Relaxed structures from a DFT study of the gas-phase protolysis TiBr4 + HN(CH3)2 → Ti(N(CH3)2)Br3 + HBr

They can include metastable forms and fragments. Learned potentials proposed many of the starting structures.

The reactants' complex (4 Br, 2 C, 7 H, 1 N and 1 Ti atoms, singlet), relaxed in ωB97X-D3(BJ):
15
pbc="F F F"
Ti -0.774 1.694 0.127
Br -2.099 3.608 0.4
Br 0.887 2.32 1.668
Br -2.512 0.184 0.649
Br -0.122 2.146 -2.084
C 0.066 -1.132 -1.214
H -0.008 -0.57 -2.152
H -0.917 -1.558 -0.975
H 0.794 -1.951 -1.334
N 0.473 -0.232 -0.114
H 1.365 0.188 -0.368
C 0.679 -1.024 1.117
H 1.055 -0.38 1.92
H -0.283 -1.453 1.425
H 1.396 -1.842 0.936
